Relaxed structures: P63/mmc Cd(10-10) on P6322 CaTa4O11(10-12)

6 cells of Cd(10-10) on 1 of CaTa4O11(10-12), with [1-210] along [1-210]; the film is strained by +4.0% and −2.0% in the plane and −1.4% along its normal. The learned potential PET-MAD placed the film on the substrate, for up to three pairs of terminations. DFT then relaxed up to 6 Å on each side of the interface, with the rest of the substrate held and the rest of the film rigid, and the same atoms of each slab alone.

The interface (Ca10Cd60O110Ta40), relaxed in r2SCAN+rVV10:
220
Lattice="6.2024 0 0 0 16.3126 0 0 0 46.08" pbc="T T F"
O 3.516 1.743 6.942
O 2.388 9.675 7.093
O 5.702 9.677 7.077
O 0.894 11.97 7.088
O 0.604 1.576 7.165
O 2.381 3.977 7.427
O 1.583 6.738 7.367
O 1.928 14.846 7.494
Ta 5.046 0.982 7.622
Ta 4.06 9.016 7.6
O 4.284 7.166 7.763
O 4.721 15.504 7.904
Ta 2.886 5.687 8.024
Ca 6.179 13.731 8.056
Ta 0.974 10.565 8.16
Ta 2.033 2.237 8.296
O 4.725 4.848 8.726
O 3.994 13.25 8.991
Ta 2.896 14.903 8.994
O 2.449 0.59 9.237
Ca 0.071 6.828 9.213
O 4.057 9.754 9.218
O 5.035 1.662 9.266
O 0.775 3.159 9.504
O 2.207 11.355 9.547
O 6.005 11.686 9.462
O 2.138 5.796 9.725
O 1.393 14.003 9.845
O 3.098 3.086 9.932
O 0.515 9.088 9.871
Ta 5.05 3.528 10.058
Ta 4.119 11.598 10.085
O 0.016 4.862 10.946
Ta 1.983 4.362 11.13
Ta 1.06 12.549 11.107
O 3.631 15.093 11.058
O 3.882 4.76 11.528
O 5.597 7.312 11.483
O 4.656 10.334 11.489
O 3.064 12.353 11.543
O 5.41 12.976 11.501
O 5.121 2.338 11.647
Ca 3.156 0.916 11.843
Ta 0.02 9.185 11.769
O 1 10.888 12.071
O 1.594 2.924 12.291
O 1.565 5.7 12.553
Ta 5.332 5.7 12.553
O 1.536 13.857 12.553
Ta 3.971 13.857 12.553
O 1.594 8.476 12.816
O 1 0.513 13.036
Ta 0 2.212 13.227
Ca 3.101 10.368 13.227
O 5.609 4.066 13.595
O 3.869 6.576 13.554
O 5.202 9.153 13.589
O 5.434 14.733 13.554
O 3.101 15.358 13.619
O 4.609 1.19 13.809
Ta 1.986 6.973 14.007
O 3.694 12.607 14.036
Ta 1.115 15.129 14.007
O 0 6.558 14.182
O 3.101 8.381 14.966
O 0.593 2.331 15.113
Ta 5.087 7.965 15.141
Ta 4.217 16.122 15.141
O 1.508 13.749 15.339
O 0 15.893 15.53
O 2.333 0.206 15.594
O 2.101 5.785 15.56
O 0.768 8.362 15.594
O 2.508 10.873 15.554
Ca 0 4.57 15.922
Ta 3.101 12.726 15.922
O 4.102 14.425 16.113
O 4.695 6.462 16.333
Ta 0.87 1.081 16.595
O 4.637 1.081 16.595
Ta 2.231 9.238 16.595
O 4.667 9.238 16.595
O 4.695 12.014 16.858
O 4.102 4.05 17.078
Ta 3.101 5.749 17.269
Ca 0 13.906 17.269
O 2.333 1.957 17.596
O 2.508 7.603 17.637
O 0.768 10.114 17.596
O 2.101 12.691 17.631
O 0 2.583 17.661
O 1.508 4.727 17.851
Ta 4.217 2.354 18.049
Ta 5.087 10.51 18.049
O 0.593 16.145 18.078
O 3.101 10.095 18.224
O 0 11.918 19.008
Ta 1.115 3.347 19.184
O 3.694 5.868 19.155
Ta 1.986 11.503 19.184
O 4.609 0.973 19.382
O 3.101 3.118 19.572
O 5.434 3.743 19.637
O 5.202 9.322 19.602
O 3.869 11.899 19.637
O 5.609 14.41 19.596
Ca 3.101 8.107 19.964
Ta 0 16.264 19.964
O 1 1.65 20.155
O 1.594 9.999 20.375
O 1.536 4.619 20.637
Ta 3.971 4.619 20.637
O 1.565 12.775 20.637
Ta 5.332 12.775 20.637
O 1.594 15.551 20.9
O 1.006 7.616 21.097
Ca 3.138 1.187 21.329
Ta 0.001 9.325 21.344
O 5.437 5.525 21.621
O 3.106 6.139 21.681
O 5.601 11.162 21.7
O 3.874 13.669 21.655
O 5.207 16.21 21.677
O 4.608 8.296 21.932
Ta 1.11 5.941 22.045
O 3.689 3.386 22.108
Ta 1.969 14.092 22.07
O 0.025 13.624 22.245
O 3.096 15.427 23.08
Ta 4.205 6.877 23.207
O 0.552 9.413 23.228
Ta 5.087 14.955 23.2
O 1.526 4.505 23.341
O 0.026 6.665 23.592
O 2.086 12.697 23.584
O 2.63 1.623 23.719
O 2.367 7.303 23.678
O 0.782 15.39 23.684
Ta 3.046 3.554 24.067
O 4.141 5.18 24.193
Ca 0.022 11.572 24.217
O 4.712 13.441 24.367
O 4.602 16.166 24.706
Ta 2.274 0.016 24.76
O 4.744 8.026 24.794
Ta 0.847 8.152 24.777
O 4.865 2.853 25.013
Ca 0.126 4.799 25.187
Ta 2.956 12.839 25.23
O 2.445 9.038 25.571
O 4.134 11.248 25.578
O 0.711 0.787 25.655
O 2.087 3.608 25.655
O 2.563 14.638 25.696
Ta 5.102 1.253 25.889
O 6.201 9.65 25.88
O 0.763 6.842 26.148
Ta 4.222 9.414 26.056
O 1.53 12.079 26.159
O 3.185 0.892 26.405
Cd 2.23 2.636 27.658
Cd 1.294 10.31 27.78
Cd 2.331 7.116 27.947
Cd 5.363 7.172 28.031
Cd 1.358 13.437 28.255
Cd 4.519 13.452 28.337
Cd 2.877 15.876 28.429
Cd 5.388 2.343 28.568
Cd 6.061 15.864 28.571
Cd 3.863 4.71 28.89
Cd 3.995 9.682 28.948
Cd 0.775 4.689 29.072
Cd 6.151 11.677 30.082
Cd 3.026 12.109 30.379
Cd 1.346 1.428 30.461
Cd 0.807 7.112 30.615
Cd 4.24 0.689 30.743
Cd 3.886 6.957 30.783
Cd 5.39 3.638 31.424
Cd 5.426 14.35 31.382
Cd 2.364 4.125 31.521
Cd 2.276 9.522 31.458
Cd 2.242 14.728 31.479
Cd 5.416 9.389 31.57
Cd 2.38 1.136 33.232
Cd 5.481 1.136 33.232
Cd 2.38 6.573 33.232
Cd 5.481 6.573 33.232
Cd 2.38 12.011 33.232
Cd 5.481 12.011 33.232
Cd 0.829 3.855 34.101
Cd 3.93 3.855 34.101
Cd 0.829 9.292 34.101
Cd 3.93 9.292 34.101
Cd 0.829 14.73 34.101
Cd 3.93 14.73 34.101
Cd 0.828 1.139 35.919
Cd 3.929 1.139 35.919
Cd 0.828 6.577 35.919
Cd 3.929 6.577 35.919
Cd 0.828 12.015 35.919
Cd 3.929 12.015 35.919
Cd 2.379 3.854 36.587
Cd 5.48 3.854 36.587
Cd 2.379 9.292 36.587
Cd 5.48 9.292 36.587
Cd 2.379 14.729 36.587
Cd 5.48 14.729 36.587
Cd 2.384 1.13 38.697
Cd 5.485 1.13 38.697
Cd 2.384 6.568 38.697
Cd 5.485 6.568 38.697
Cd 2.384 12.005 38.697
Cd 5.485 12.005 38.697
Cd 0.837 3.843 39.173
Cd 3.938 3.843 39.173
Cd 0.837 9.281 39.173
Cd 3.938 9.281 39.173
Cd 0.837 14.718 39.173
Cd 3.938 14.718 39.173

The strained slab of P63/mmc Cd(10-10) alone (Cd60), relaxed in r2SCAN+rVV10:
60
Lattice="6.2024 0 0 0 16.3126 0 0 0 24" pbc="T T F"
Cd 2.425 0.206 6.553
Cd 5.527 0.206 6.553
Cd 2.429 5.63 6.574
Cd 5.526 5.628 6.575
Cd 2.424 11.061 6.586
Cd 5.526 11.059 6.587
Cd 0.875 13.916 6.731
Cd 3.976 13.915 6.733
Cd 0.878 3.03 6.757
Cd 3.978 3.026 6.758
Cd 0.874 8.459 6.776
Cd 3.975 8.462 6.762
Cd 0.874 1.01 9.041
Cd 3.975 1.002 9.042
Cd 0.874 11.93 9.041
Cd 3.974 11.925 9.042
Cd 0.874 6.438 9.051
Cd 3.976 6.462 9.051
Cd 2.427 3.752 9.586
Cd 5.523 3.752 9.585
Cd 2.421 9.211 9.588
Cd 5.525 9.212 9.588
Cd 2.423 14.644 9.582
Cd 5.526 14.644 9.582
Cd 2.424 1.129 11.534
Cd 5.525 1.129 11.534
Cd 2.424 6.566 11.534
Cd 5.525 6.566 11.534
Cd 2.424 12.004 11.534
Cd 5.525 12.004 11.534
Cd 0.873 3.847 12.403
Cd 3.974 3.847 12.403
Cd 0.873 9.285 12.403
Cd 3.974 9.285 12.403
Cd 0.873 14.723 12.403
Cd 3.974 14.723 12.403
Cd 0.872 1.132 14.222
Cd 3.973 1.132 14.222
Cd 0.872 6.57 14.222
Cd 3.973 6.57 14.222
Cd 0.872 12.007 14.222
Cd 3.973 12.007 14.222
Cd 2.423 3.847 14.889
Cd 5.524 3.847 14.889
Cd 2.423 9.285 14.889
Cd 5.524 9.285 14.889
Cd 2.423 14.722 14.889
Cd 5.524 14.722 14.889
Cd 2.428 1.123 17
Cd 5.529 1.123 17
Cd 2.428 6.561 17
Cd 5.529 6.561 17
Cd 2.428 11.998 17
Cd 5.529 11.998 17
Cd 0.881 3.836 17.475
Cd 3.982 3.836 17.475
Cd 0.881 9.273 17.475
Cd 3.982 9.273 17.475
Cd 0.881 14.711 17.475
Cd 3.982 14.711 17.475
